Relaxed point defects in AgCuHgSnSe4 (I-4)

Each is one defect in a periodic cell, named by the atoms that it adds and removes. Nearby atoms may have rearranged, and its site needn't be the most stable one. Unless it was free, the lattice is the bulk crystal's, which may come from another functional.

Se in place of one Ag atom (Ag5Cu6Hg6Se25Sn6, charge +1), loosely relaxed in r2SCAN+rVV10:
48
Lattice="2.9085 -8.7254 -6.1261 2.9085 8.7254 -6.1261 8.7254 -2.9085 6.1261" pbc="T T T"
Cu 5.773 -2.853 -9.124
Sn 8.695 -0.084 -9.095
Cu 5.749 2.823 -9.085
Se 4.417 -4.286 -7.743
Se 7.244 -1.64 -7.665
Se 4.36 1.537 -7.64
Hg 5.711 -5.938 -6.091
Hg 5.877 0.004 -6.092
Ag 8.698 -3.087 -6.029
Hg 5.866 5.795 -6.018
Hg 11.422 -0.006 -5.901
Se 4.298 -1.486 -4.547
Se 7.383 1.435 -4.463
Se 7.276 -4.521 -4.42
Se 13.295 -4.218 -4.367
Se 10.007 -1.55 -4.368
Se 4.228 4.469 -4.44
Se 4.224 -7.291 -4.332
Cu 3.08 0.094 -3.239
Cu 8.68 5.75 -3.174
Cu 8.757 -5.824 -3.066
Sn 11.524 2.83 -3.127
Sn 5.833 2.956 -3.069
Sn 5.815 -2.923 -3.043
Cu 8.706 -0.011 -3.038
Sn 11.622 -2.969 -2.911
Se 1.642 -1.378 -1.951
Se 7.416 -7.282 -1.665
Se 4.231 -4.433 -1.654
Se 4.317 1.404 -1.68
Se 10.057 -4.496 -1.562
Se 7.277 -1.342 -1.632
Se 10.03 1.41 -1.613
Se 7.34 4.482 -1.642
Ag 5.771 -5.916 -0.161
Ag 11.58 -5.897 0.005
Hg 8.667 -2.869 0.031
Ag 5.84 0.115 -0.014
Ag 11.599 0.128 -0.009
Hg 8.885 3.16 0.121
Se 7.114 -4.399 1.542
Se 10.293 -1.47 1.589
Se 4.483 -1.416 1.629
Se 7.229 1.593 1.589
Se 10.268 -7.397 1.686
Sn 8.784 0.089 2.962
Se 7.187 -1.553 4.302
Se 9.062 -2.617 5.402

Se in place of one Cu atom (Ag6Cu5Hg6Se25Sn6, charge +1), loosely relaxed in r2SCAN+rVV10:
48
Lattice="2.9085 -8.7254 -6.1261 2.9085 8.7254 -6.1261 8.7254 -2.9085 6.1261" pbc="T T T"
Se 5.204 2.272 -9.473
Cu 5.752 -2.959 -9.227
Sn 8.787 -0.083 -9.176
Se 7.155 -1.559 -7.836
Se 4.378 -4.233 -7.749
Se 4.128 1.265 -7.574
Ag 8.689 -2.864 -6.184
Hg 11.511 -0.107 -6.237
Hg 5.906 -5.632 -6.119
Ag 2.926 -2.881 -6.029
Ag 2.908 3.1 -6.008
Hg 6.164 -0.089 -5.925
Se 4.447 -7.438 -4.66
Se 13.139 -4.43 -4.473
Se 4.353 -1.365 -4.478
Se 10.042 -1.421 -4.468
Se 7.493 1.572 -4.46
Se 4.377 4.523 -4.47
Se 7.433 -4.359 -4.429
Cu 8.673 -5.891 -3.051
Sn 11.435 -3.096 -3.099
Cu 2.963 0.043 -3.098
Cu 8.783 0.085 -3.075
Sn 5.933 -2.798 -3.003
Sn 5.816 2.939 -3.036
Cu 8.747 5.789 -3.031
Se 4.37 -4.359 -1.818
Se 1.612 -1.337 -1.659
Se 10.154 -10.31 -1.634
Se 7.238 -7.175 -1.634
Se 10.019 -4.583 -1.568
Se 7.424 -1.228 -1.621
Se 4.299 1.404 -1.634
Se 10.187 1.404 -1.647
Se 7.333 4.465 -1.618
Ag 5.795 -5.608 -0.096
Hg 3.109 -2.918 -0.058
Ag 11.603 5.669 -0.063
Hg 8.76 -2.839 0.021
Ag 5.796 0.026 -0.02
Hg 8.683 2.864 0.007
Se 10.048 -7.23 1.559
Se 7.189 -4.257 1.639
Se 4.554 -1.52 1.67
Se 10.316 -1.452 1.657
Se 7.163 1.474 1.675
Sn 8.715 -5.681 3.131
Sn 8.731 -0.002 3.089

Se in place of one Hg atom (Ag6Cu6Hg5Se25Sn6, charge +2), relaxed in r2SCAN+rVV10:
48
Lattice="2.9085 -8.7254 -6.1261 2.9085 8.7254 -6.1261 8.7254 -2.9085 6.1261" pbc="T T T"
Cu 5.759 -2.93 -9.257
Se 7.213 -1.542 -7.94
Se 4.466 1.495 -7.893
Se 4.359 -4.2 -7.767
Se 5.768 -0.108 -6.614
Ag 2.928 2.855 -6.164
Hg 5.831 -5.643 -6.119
Ag 8.644 -2.884 -6.123
Hg 5.837 5.773 -6.084
Ag 3.006 -2.838 -5.981
Ag 8.666 2.806 -6.004
Se 13.16 -4.434 -4.571
Se 4.303 -7.195 -4.521
Se 10.085 -1.384 -4.519
Se 4.245 4.375 -4.478
Se 7.347 -4.346 -4.401
Se 7.313 1.348 -4.381
Se 4.258 -1.309 -4.334
Sn 5.932 -8.62 -3.151
Sn 11.548 -3.003 -3.166
Cu 2.985 -5.787 -3.067
Sn 11.652 2.881 -3.06
Cu 8.746 5.791 -3.052
Cu 8.726 -5.778 -3.016
Sn 5.777 -2.874 -2.975
Cu 2.865 0.044 -2.954
Cu 8.698 -0.028 -3.041
Sn 5.794 2.889 -3.013
Se 10.184 -10.306 -1.675
Se 10.144 1.315 -1.655
Se 7.334 -7.139 -1.602
Se 4.35 -4.505 -1.577
Se 10.165 -4.495 -1.604
Se 1.52 -1.414 -1.622
Se 7.347 -1.383 -1.577
Se 4.265 1.401 -1.56
Se 7.28 4.515 -1.639
Hg 8.8 -8.748 -0.053
Hg 8.647 2.864 -0.055
Ag 0.058 -0.001 0.013
Ag 5.808 0.001 -0.016
Hg 8.741 -2.949 0.052
Se 10.298 -7.353 1.659
Se 7.178 -4.361 1.669
Se 4.5 -1.521 1.657
Se 10.283 -1.494 1.669
Se 7.124 1.519 1.656
Sn 8.722 0.032 3.047

Se in place of one Hg atom (Ag6Cu6Hg5Se25Sn6, charge +1, atomic moments summing to 0.8 μB), relaxed in r2SCAN+rVV10:
48
Lattice="2.9085 -8.7254 -6.1261 2.9085 8.7254 -6.1261 8.7254 -2.9085 6.1261" pbc="T T T"
Cu 5.759 -2.989 -9.311
Se 7.194 -1.543 -8.021
Se 4.451 1.533 -7.995
Se 4.374 -4.192 -7.763
Se 5.623 -0.196 -6.756
Ag 8.586 -2.815 -6.158
Ag 2.967 2.789 -6.168
Hg 5.848 -5.648 -6.114
Hg 5.826 5.762 -6.106
Ag 3.016 -2.825 -5.961
Ag 8.653 2.758 -5.945
Se 13.145 -4.42 -4.555
Se 4.314 -7.196 -4.534
Se 10.025 -1.348 -4.517
Se 4.273 4.328 -4.494
Se 7.372 -4.336 -4.405
Se 7.237 1.308 -4.386
Se 4.334 -1.325 -4.325
Sn 11.514 -2.973 -3.186
Sn 5.94 -8.613 -3.144
Cu 3.028 -5.732 -3.107
Cu 8.744 -5.767 -3.02
Sn 5.805 -2.88 -2.955
Cu 2.923 0.029 -2.956
Cu 8.666 0.018 -3.012
Sn 5.83 2.889 -2.997
Sn 11.651 2.885 -3.02
Cu 8.747 5.796 -3.039
Se 10.173 -10.282 -1.664
Se 7.331 -7.112 -1.6
Se 4.382 -4.519 -1.557
Se 10.183 -4.484 -1.593
Se 1.528 -1.39 -1.612
Se 10.156 1.305 -1.619
Se 7.275 4.532 -1.607
Se 7.364 -1.39 -1.547
Se 4.289 1.411 -1.55
Hg 8.768 -8.733 -0.038
Ag 0.032 -0.001 0.008
Ag 5.81 -0.006 0.004
Hg 8.655 2.871 -0.047
Hg 8.744 -2.966 0.082
Se 10.282 -7.319 1.655
Se 7.168 -4.376 1.691
Se 4.486 -1.535 1.66
Se 10.297 -1.514 1.695
Se 7.143 1.51 1.668
Sn 8.744 0.033 3.06

Ag in place of one Se atom (Ag7Cu6Hg6Se23Sn6, charge +1), relaxed in r2SCAN+rVV10:
48
Lattice="2.9085 -8.7254 -6.1261 2.9085 8.7254 -6.1261 8.7254 -2.9085 6.1261" pbc="T T T"
Cu 5.93 -2.9 -9.151
Cu 5.482 3.266 -8.885
Se 4.385 -4.215 -7.81
Se 7.407 -1.615 -7.773
Se 4.516 1.462 -7.748
Hg 5.824 -5.735 -6.216
Ag 2.959 2.885 -6.198
Hg 5.997 -0.166 -6.126
Hg 11.522 -0.071 -6.136
Ag 8.735 -3.103 -5.998
Hg 5.867 5.864 -6.01
Ag 3.851 -7.003 -4.471
Se 4.262 -1.388 -4.5
Se 10.039 -1.439 -4.451
Se 7.365 1.415 -4.473
Se 4.265 4.373 -4.49
Se 7.269 -4.527 -4.391
Se 13.29 -4.361 -4.417
Sn 5.674 -8.593 -3.23
Cu 8.788 -5.887 -3.067
Cu 2.928 0.036 -3.08
Cu 8.719 0.033 -3.051
Sn 5.763 -2.892 -3.049
Sn 11.645 -2.885 -3.048
Sn 5.825 2.908 -3.05
Se 10.143 -10.212 -1.704
Se 7.336 -7.245 -1.719
Se 10.113 -4.44 -1.69
Se 1.577 -1.385 -1.663
Se 7.314 -1.363 -1.673
Se 10.167 1.359 -1.67
Se 4.33 -4.466 -1.578
Se 4.312 1.343 -1.628
Se 7.348 4.46 -1.644
Ag 11.465 5.669 -0.188
Ag 5.898 -5.926 -0.031
Ag 11.615 -5.753 -0.029
Hg 8.708 -2.899 -0.002
Ag 5.832 -0.018 0.008
Hg 8.837 2.968 -0.004
Se 10.262 -7.332 1.557
Se 7.175 -4.334 1.635
Se 10.305 -1.5 1.603
Se 7.235 1.527 1.575
Se 4.488 -1.455 1.704
Sn 8.75 -5.808 3.049
Cu 5.838 -2.926 3.044
Sn 8.765 0.022 2.989

Ag in place of one Se atom (Ag7Cu6Hg6Se23Sn6, charge -1), relaxed in r2SCAN+rVV10:
48
Lattice="2.9085 -8.7254 -6.1261 2.9085 8.7254 -6.1261 8.7254 -2.9085 6.1261" pbc="T T T"
Ag 6.228 1.273 -10.016
Cu 5.931 -2.809 -9.218
Sn 8.574 0.196 -9.133
Cu 5.366 3.422 -8.78
Se 4.525 -4.26 -7.896
Se 4.586 1.396 -7.808
Se 7.421 -1.746 -7.672
Ag 3.005 -2.937 -6.276
Ag 3.095 2.982 -6.305
Hg 11.656 -0.075 -6.163
Hg 4.82 -6.452 -5.983
Hg 6.094 -0.295 -6.005
Ag 8.67 -3.273 -5.878
Se 6.983 -4.719 -4.576
Se 13.351 -4.239 -4.554
Se 4.237 -1.422 -4.499
Se 10.05 -1.449 -4.529
Se 7.38 1.479 -4.5
Se 4.324 4.463 -4.54
Cu 8.672 -5.757 -3.191
Sn 5.804 -2.982 -3.132
Sn 11.633 -2.9 -3.115
Cu 8.703 0.013 -3.117
Cu 3.023 0.171 -3.125
Sn 5.795 2.936 -3.04
Se 10.153 -10.198 -1.829
Se 10.122 -4.468 -1.751
Se 1.618 -1.318 -1.759
Se 7.292 -1.375 -1.727
Se 10.182 1.381 -1.741
Se 7.354 4.509 -1.673
Se 7.469 -7.164 -1.631
Se 4.201 1.575 -1.59
Se 4.307 -4.394 -1.547
Ag 0.125 0.135 -0.227
Ag 5.775 0.09 -0.157
Hg 8.799 -2.839 -0.055
Hg 8.856 2.99 -0.062
Ag 5.921 -5.839 -0.05
Hg 3.011 -2.695 0.127
Se 10.356 -1.392 1.526
Se 7.208 1.6 1.499
Se 10.242 -7.22 1.578
Se 7.176 -4.219 1.585
Se 4.486 -1.275 1.703
Sn 8.775 0.139 2.945
Sn 8.721 -5.698 3.008
Cu 5.758 -2.845 2.988

Ag in place of one Se atom (Ag7Cu6Hg6Se23Sn6, charge -3), relaxed in r2SCAN+rVV10:
48
Lattice="2.9085 -8.7254 -6.1261 2.9085 8.7254 -6.1261 8.7254 -2.9085 6.1261" pbc="T T T"
Se 5.43 -1.658 -10.895
Ag 6.009 0.94 -10.094
Sn 8.497 0.149 -9.146
Cu 6.101 -3.001 -9.017
Cu 5.445 3.21 -8.828
Se 4.461 1.292 -7.858
Se 4.504 -4.24 -7.804
Se 7.535 -1.791 -7.568
Ag 3.213 2.956 -6.256
Hg 6.039 -0.163 -6.195
Hg 11.4 -0.134 -6.052
Hg 4.677 -6.433 -5.819
Ag 8.813 -3.314 -5.708
Se 6.955 -4.704 -4.553
Se 4.306 -1.377 -4.537
Se 7.429 1.431 -4.479
Se 4.484 4.385 -4.477
Se 9.873 -1.349 -4.354
Sn 11.608 -3.208 -3.453
Cu 8.667 -5.712 -3.186
Cu 3.118 0.245 -3.167
Sn 5.8 -2.943 -3.103
Cu 8.648 5.824 -3.12
Sn 5.911 2.862 -2.993
Cu 8.627 0.077 -2.903
Se 1.696 -1.334 -1.934
Se 10.047 -10.094 -1.831
Se 7.438 -7.215 -1.704
Se 10.239 1.346 -1.673
Se 4.289 -4.399 -1.576
Se 10.008 -4.443 -1.639
Se 7.207 -1.354 -1.601
Se 7.419 4.453 -1.561
Se 4.221 1.614 -1.549
Ag 5.915 -5.876 -0.104
Ag 11.661 -5.776 -0.11
Hg 8.815 -2.853 0.023
Ag 5.765 0.227 0.017
Hg 9.223 3.228 0.036
Hg 2.943 -2.629 0.062
Se 7.327 1.768 1.487
Se 10.263 -7.338 1.57
Se 7.162 -4.291 1.637
Se 10.33 -1.32 1.575
Se 4.463 -1.322 1.72
Sn 8.755 -5.804 2.982
Sn 8.748 0.219 2.981
Ag 8.815 -2.771 5.627

Ag in place of one Sn atom (Ag7Cu6Hg6Se24Sn5, charge -3), relaxed in r2SCAN+rVV10:
48
Lattice="2.9085 -8.7254 -6.1261 2.9085 8.7254 -6.1261 8.7254 -2.9085 6.1261" pbc="T T T"
Cu 5.819 -2.94 -9.207
Sn 8.735 -0.037 -9.178
Cu 5.8 2.906 -9.153
Se 7.188 -1.551 -7.794
Se 4.458 -4.26 -7.71
Se 4.413 1.527 -7.729
Hg 5.928 -6.03 -6.211
Ag 8.703 2.869 -6.151
Ag 8.689 -2.924 -6.128
Hg 11.631 -0.031 -6.133
Hg 6.031 0.118 -6.034
Hg 5.591 5.766 -6.017
Se 7.311 -4.428 -4.484
Se 13.202 -4.415 -4.459
Se 4.294 -1.399 -4.527
Se 10.103 -1.445 -4.472
Se 4.181 4.368 -4.452
Se 4.272 -7.226 -4.436
Se 7.46 1.432 -4.427
Cu 8.755 -5.818 -3.11
Sn 5.771 -2.922 -3.066
Sn 11.681 -2.904 -3.066
Cu 2.936 0.004 -3.076
Cu 8.745 -0.02 -3.11
Ag 5.83 2.931 -3.033
Sn 11.571 2.882 -3.022
Se 10.168 -10.257 -1.681
Se 7.354 -7.176 -1.682
Se 10.134 -4.448 -1.674
Se 1.502 -1.365 -1.718
Se 7.329 -1.378 -1.686
Se 4.35 1.255 -1.686
Se 7.306 4.573 -1.661
Se 4.268 -4.423 -1.611
Se 10.059 1.346 -1.63
Hg 8.633 3.109 -0.086
Ag 11.614 -5.819 0.007
Hg 8.707 -2.888 0.01
Ag 0.031 -0.007 -0.007
Ag 5.818 -0.015 0
Ag 11.61 0.031 -0.005
Se 7.165 -4.326 1.633
Se 4.445 -1.523 1.64
Se 7.232 1.499 1.609
Se 10.244 -7.321 1.668
Se 10.268 -1.505 1.659
Cu 5.826 -2.91 3.072
Sn 8.776 0.059 3.081

Ag in place of one Sn atom (Ag7Cu6Hg6Se24Sn5, charge -2, atomic moments summing to 0.8 μB), relaxed in r2SCAN+rVV10:
48
Lattice="2.9085 -8.7254 -6.1261 2.9085 8.7254 -6.1261 8.7254 -2.9085 6.1261" pbc="T T T"
Cu 5.826 -2.944 -9.212
Sn 8.732 -0.034 -9.187
Cu 5.8 2.917 -9.149
Se 7.194 -1.565 -7.783
Se 4.465 -4.272 -7.714
Se 4.422 1.523 -7.728
Hg 5.926 -6.031 -6.186
Ag 8.7 2.863 -6.17
Ag 8.7 -2.934 -6.138
Hg 6.014 0.098 -6.03
Hg 5.596 5.777 -6.034
Se 7.319 -4.427 -4.484
Se 13.206 -4.416 -4.456
Se 4.29 -1.402 -4.524
Se 10.09 -1.439 -4.478
Se 4.186 4.352 -4.463
Se 4.26 -7.229 -4.431
Se 7.448 1.448 -4.433
Cu 8.75 -5.82 -3.105
Sn 5.777 -2.92 -3.068
Cu 2.947 0.008 -3.07
Cu 8.739 -0.013 -3.104
Sn 11.668 -2.91 -3.045
Ag 5.843 2.95 -3.023
Sn 11.576 2.893 -3.036
Se 10.169 -10.255 -1.681
Se 7.346 -7.182 -1.68
Se 10.127 -4.459 -1.664
Se 1.501 -1.362 -1.716
Se 7.321 -1.374 -1.674
Se 4.348 1.28 -1.69
Se 7.329 4.57 -1.658
Se 4.273 -4.416 -1.611
Se 10.053 1.36 -1.63
Hg 8.617 3.086 -0.051
Hg 8.735 -8.746 -0.013
Ag 11.622 -5.826 0.005
Hg 8.719 -2.887 0.022
Ag 0.029 -0.004 -0.012
Ag 5.801 -0.007 -0.004
Ag 11.613 0.038 -0.034
Se 7.155 -4.328 1.626
Se 4.434 -1.528 1.639
Se 7.219 1.488 1.617
Se 10.245 -7.322 1.669
Se 10.285 -1.5 1.654
Cu 5.831 -2.905 3.062
Sn 8.779 0.049 3.076

Cu in place of one Se atom (Ag6Cu7Hg6Se23Sn6, charge +1), relaxed in r2SCAN+rVV10:
48
Lattice="2.9085 -8.7254 -6.1261 2.9085 8.7254 -6.1261 8.7254 -2.9085 6.1261" pbc="T T T"
Cu 6.344 1.169 -9.861
Sn 8.597 0.025 -9.21
Cu 5.912 -2.963 -9.14
Cu 5.505 3.373 -8.999
Se 4.774 1.34 -7.971
Se 4.543 -4.406 -7.695
Se 7.417 -1.77 -7.685
Ag 3.229 2.89 -6.369
Hg 11.582 -0.053 -6.16
Ag 3.048 -8.505 -6.142
Ag 8.745 -3.314 -5.901
Hg 6.13 -0.286 -5.945
Hg 4.816 -6.308 -5.586
Se 6.984 -4.66 -4.568
Se 13.396 -4.342 -4.514
Se 10.066 -1.481 -4.515
Se 4.218 -1.391 -4.504
Se 7.433 1.469 -4.471
Se 4.325 4.385 -4.512
Cu 8.674 -5.762 -3.22
Sn 5.787 -2.914 -3.1
Sn 11.676 -2.948 -3.134
Cu 8.737 -0.007 -3.085
Cu 3.013 0.17 -3.079
Sn 5.809 2.879 -2.998
Se 10.093 -4.439 -1.756
Se 10.195 -10.204 -1.741
Se 7.351 -7.212 -1.746
Se 7.304 -1.362 -1.694
Se 1.559 -1.258 -1.708
Se 10.25 1.307 -1.724
Se 7.399 4.466 -1.675
Se 4.285 -4.374 -1.582
Se 4.18 1.576 -1.532
Ag 11.716 -5.772 -0.207
Ag 5.882 -5.849 -0.115
Ag 5.792 0.124 -0.138
Hg 8.905 2.915 -0.069
Hg 8.802 -2.812 -0.006
Hg 2.914 -2.726 0.096
Se 10.219 -7.172 1.508
Se 10.399 -1.389 1.531
Se 7.156 -4.253 1.561
Se 7.251 1.576 1.557
Se 4.511 -1.35 1.657
Sn 8.715 -5.699 3.034
Cu 5.842 -2.851 3.008
Sn 8.82 0.098 2.977

Cu in place of one Se atom (Ag6Cu7Hg6Se23Sn6, charge -1), relaxed in r2SCAN+rVV10:
48
Lattice="2.9085 -8.7254 -6.1261 2.9085 8.7254 -6.1261 8.7254 -2.9085 6.1261" pbc="T T T"
Cu 6.353 1.288 -9.889
Cu 5.936 -2.887 -9.2
Sn 8.504 0.17 -9.118
Cu 5.502 3.447 -8.929
Se 4.776 1.369 -7.981
Se 4.536 -4.326 -7.852
Se 7.428 -1.809 -7.662
Ag 3.228 2.877 -6.373
Ag 3.033 -2.922 -6.287
Ag 3.04 -8.544 -6.113
Hg 6.113 -0.335 -6.001
Ag 8.748 -3.292 -5.865
Hg 4.704 -6.354 -5.783
Se 7.001 -4.706 -4.583
Se 13.349 -4.334 -4.547
Se 10.094 -1.456 -4.524
Se 4.239 -1.414 -4.47
Se 7.391 1.435 -4.47
Se 4.336 4.402 -4.54
Cu 8.678 -5.756 -3.185
Sn 5.842 -2.963 -3.124
Sn 11.686 -2.92 -3.131
Cu 8.739 -0.014 -3.083
Cu 3.011 0.166 -3.074
Sn 5.794 2.885 -3.009
Se 10.142 -4.461 -1.757
Se 7.444 -7.18 -1.657
Se 7.312 -1.377 -1.689
Se 1.573 -1.264 -1.691
Se 10.249 1.325 -1.724
Se 7.383 4.443 -1.661
Se 4.345 -4.386 -1.552
Se 4.176 1.581 -1.532
Hg 8.752 -8.815 -0.083
Ag 5.742 0.065 -0.13
Hg 8.867 2.896 -0.055
Ag 5.922 -5.875 -0.029
Hg 8.808 -2.871 -0.025
Hg 2.989 -2.71 0.115
Se 10.215 -7.172 1.543
Se 10.397 -1.405 1.51
Se 7.21 1.55 1.535
Se 7.161 -4.231 1.601
Se 4.438 -1.292 1.733
Sn 8.73 -5.684 3.037
Cu 5.75 -2.847 3.009
Sn 8.796 0.083 2.958
Se 7.292 -1.54 4.333

Cu in place of one Se atom (Ag6Cu7Hg6Se23Sn6, charge -3), loosely relaxed in r2SCAN+rVV10:
48
Lattice="2.9085 -8.7254 -6.1261 2.9085 8.7254 -6.1261 8.7254 -2.9085 6.1261" pbc="T T T"
Sn 8.396 0.037 -9.405
Cu 5.896 -2.728 -9.317
Cu 5.431 3.1 -9.233
Se 4.493 -4.218 -8.028
Se 4.433 1.5 -7.771
Se 7.274 -1.69 -7.655
Hg 11.493 -0.369 -6.564
Ag 8.735 2.764 -6.209
Ag 2.922 2.989 -6.153
Hg 5.824 -0.169 -6.089
Ag 8.774 -3.081 -6
Hg 5.439 -6.184 -5.945
Cu 3.045 -5.7 -5.554
Ag 3.616 -8.171 -5.244
Se 13.304 -4.144 -4.594
Se 7.251 -4.566 -4.498
Se 10.068 -1.415 -4.456
Se 7.289 1.409 -4.466
Se 4.365 4.468 -4.532
Se 4.122 -1.488 -4.442
Sn 5.761 -3.009 -3.108
Sn 11.612 -2.919 -3.065
Cu 8.721 0.077 -3.054
Cu 8.708 -5.849 -3.049
Sn 5.827 2.985 -3.002
Cu 2.864 -0.01 -2.941
Se 7.238 -7.311 -1.788
Se 4.198 -4.579 -1.75
Se 7.281 -1.411 -1.74
Se 10.2 1.423 -1.733
Se 10.121 -4.479 -1.648
Se 4.323 1.454 -1.62
Se 7.423 4.46 -1.606
Se 1.628 -0.944 -1.09
Ag 11.658 -6.024 -0.101
Hg 8.58 -2.967 0.042
Hg 3.153 -2.783 -0.004
Ag 5.777 -0.07 -0.035
Hg 8.915 2.848 0.033
Se 9.908 -7.496 1.295
Se 7.077 -4.405 1.604
Se 10.317 -1.556 1.581
Se 7.181 1.503 1.592
Se 4.551 -1.472 1.815
Sn 8.772 -0.01 2.985
Cu 5.957 -2.914 3.126
Sn 9.061 -5.535 3.164
Se 7.579 -1.768 4.487

Cu in place of one Sn atom (Ag6Cu7Hg6Se24Sn5, charge -3), relaxed in r2SCAN+rVV10:
48
Lattice="2.9085 -8.7254 -6.1261 2.9085 8.7254 -6.1261 8.7254 -2.9085 6.1261" pbc="T T T"
Cu 5.838 -2.964 -9.237
Sn 8.728 -0.026 -9.185
Cu 5.81 2.899 -9.166
Se 7.169 -1.529 -7.795
Se 4.443 -4.278 -7.731
Se 4.415 1.534 -7.728
Hg 5.972 -6.03 -6.245
Ag 8.715 -2.961 -6.194
Hg 11.625 -0.032 -6.129
Ag 8.661 2.857 -6.077
Ag 2.953 2.981 -6.055
Hg 6.05 0.148 -5.999
Hg 5.583 5.724 -6
Se 4.29 -7.214 -4.473
Se 7.332 -4.43 -4.488
Se 13.172 -4.438 -4.481
Se 10.066 -1.45 -4.486
Se 4.299 -1.4 -4.518
Se 7.34 1.531 -4.31
Se 4.328 4.284 -4.323
Cu 8.742 -5.838 -3.089
Sn 5.784 -2.928 -3.067
Sn 11.673 -2.896 -3.067
Cu 8.736 0.043 -3.114
Cu 5.832 2.914 -3.075
Cu 2.996 0.048 -3.041
Sn 11.603 2.896 -3.013
Cu 8.649 5.771 -3.041
Se 4.469 1.409 -1.802
Se 7.176 4.412 -1.783
Se 10.122 -10.3 -1.679
Se 10.132 -4.448 -1.672
Se 1.552 -1.355 -1.695
Se 7.333 -1.364 -1.686
Se 7.315 -7.166 -1.647
Se 4.281 -4.437 -1.611
Se 10.115 1.343 -1.605
Ag 5.769 0.029 -0.059
Hg 8.59 3.111 -0.123
Ag 11.629 -5.818 0
Hg 8.708 -2.879 0.01
Ag 0.023 -0.023 -0.005
Se 4.446 -1.495 1.625
Se 7.212 1.485 1.611
Se 10.252 -7.321 1.66
Se 7.174 -4.321 1.653
Se 10.276 -1.507 1.67
Sn 8.743 0.029 3.085

Cu in place of one Sn atom (Ag6Cu7Hg6Se24Sn5, charge -2, atomic moments summing to 0.8 μB), relaxed in r2SCAN+rVV10:
48
Lattice="2.9085 -8.7254 -6.1261 2.9085 8.7254 -6.1261 8.7254 -2.9085 6.1261" pbc="T T T"
Cu 5.837 -2.98 -9.229
Sn 8.725 -0.025 -9.188
Cu 5.81 2.909 -9.165
Se 7.171 -1.543 -7.782
Se 4.453 -4.298 -7.727
Se 4.421 1.531 -7.734
Hg 5.968 -6.032 -6.206
Ag 8.724 -2.963 -6.2
Ag 2.913 -2.914 -6.13
Hg 11.633 -0.024 -6.134
Ag 8.665 2.857 -6.098
Ag 2.947 2.978 -6.09
Hg 6.03 0.14 -5.999
Hg 5.594 5.731 -6.015
Se 4.278 -7.222 -4.467
Se 7.343 -4.424 -4.485
Se 13.183 -4.443 -4.474
Se 4.301 -1.404 -4.521
Se 10.057 -1.439 -4.486
Se 7.326 1.557 -4.321
Se 4.328 4.267 -4.346
Cu 8.739 -5.838 -3.086
Sn 5.789 -2.926 -3.069
Sn 11.663 -2.903 -3.053
Cu 8.724 0.049 -3.104
Cu 8.666 5.787 -3.06
Cu 2.999 0.037 -3.046
Cu 5.832 2.935 -3.043
Sn 11.61 2.905 -3.029
Se 4.447 1.42 -1.801
Se 7.211 4.421 -1.779
Se 10.128 -10.293 -1.678
Se 10.129 -4.458 -1.665
Se 1.548 -1.361 -1.689
Se 7.324 -1.36 -1.676
Se 7.311 -7.17 -1.647
Se 4.286 -4.432 -1.615
Se 10.104 1.361 -1.611
Ag 5.757 0.036 -0.064
Hg 8.582 3.089 -0.085
Hg 8.722 -2.881 0.017
Ag 0.021 -0.021 -0.01
Se 7.172 -4.324 1.645
Se 4.434 -1.497 1.621
Se 7.2 1.475 1.617
Se 10.254 -7.32 1.658
Se 10.288 -1.503 1.665
Sn 8.747 0.022 3.078

Hg in place of one Se atom (Ag6Cu6Hg7Se23Sn6, charge +2), relaxed in r2SCAN+rVV10:
48
Lattice="2.9085 -8.7254 -6.1261 2.9085 8.7254 -6.1261 8.7254 -2.9085 6.1261" pbc="T T T"
Cu 5.913 -2.873 -9.173
Sn 8.746 -0.038 -9.17
Cu 5.473 3.213 -8.938
Se 4.3 -4.119 -7.844
Se 7.379 -1.681 -7.715
Se 4.484 1.459 -7.742
Hg 5.974 -5.498 -6.451
Hg 5.976 -0.133 -6.113
Hg 5.754 5.908 -6.05
Hg 11.538 -0.071 -6.045
Ag 8.714 -3.233 -5.949
Se 13.269 -4.358 -4.455
Se 10.012 -1.483 -4.472
Se 4.246 -1.358 -4.511
Se 7.403 1.435 -4.524
Se 4.245 4.388 -4.502
Hg 3.919 -7.088 -4.443
Se 7.19 -4.59 -4.346
Cu 8.814 -5.878 -3.052
Sn 5.722 -2.872 -3.057
Sn 11.635 -2.902 -3.055
Cu 8.713 0.026 -3.096
Cu 2.904 0.07 -3.105
Sn 5.854 2.923 -3.117
Se 10.066 -10.147 -1.746
Se 7.374 -7.22 -1.678
Se 10.089 -4.417 -1.674
Se 7.306 -1.358 -1.71
Se 1.52 -1.293 -1.673
Se 4.321 1.383 -1.684
Se 10.129 1.366 -1.691
Se 7.334 4.498 -1.678
Se 4.252 -4.419 -1.597
Ag 11.359 5.734 -0.228
Ag 5.845 -5.857 -0.118
Ag 5.854 0.025 -0.07
Ag 11.673 0.016 -0.102
Ag 11.561 -5.722 0.018
Hg 8.703 -2.846 -0.001
Hg 8.811 2.972 -0.036
Se 7.204 1.553 1.549
Se 10.201 -7.26 1.605
Se 7.12 -4.295 1.586
Se 10.297 -1.453 1.59
Se 4.503 -1.444 1.6
Cu 5.808 -2.888 2.993
Sn 8.738 0.055 2.963
Sn 8.676 -5.737 3.066
